Relaxed point defects in Zr5Pt3 (P63/mcm)

Each is one defect in a periodic cell, named by the atoms that it adds and removes. Nearby atoms may have rearranged, and its site needn't be the most stable one. Unless it was free, the lattice is the bulk crystal's, which may come from another functional.

One interstitial H atom (HPt6Zr10), relaxed in r2SCAN with the lattice free:
17
Lattice="0 0 -5.3415 -4.1535 -7.1942 0 -4.1535 7.1942 0" pbc="T T T"
Zr -4.204 -2.489 -5.304
Zr -4.204 2.307 -5.304
Zr -6.266 -0.091 -3.983
Pt -3.343 -0.091 -3.964
Zr -1.096 1.72 -3.983
Pt -6.711 2.76 -3.964
Pt -2.558 4.251 -3.964
Zr -5.25 5.291 -3.983
Zr -4.204 -2.489 -2.633
Zr -4.204 2.307 -2.633
H -4.204 7.103 -2.633
Pt -5.065 -0.091 -1.302
Zr -2.142 -0.091 -1.283
Zr -7.312 1.72 -1.283
Pt -1.697 2.76 -1.302
Pt -5.85 4.251 -1.302
Zr -3.158 5.291 -1.283
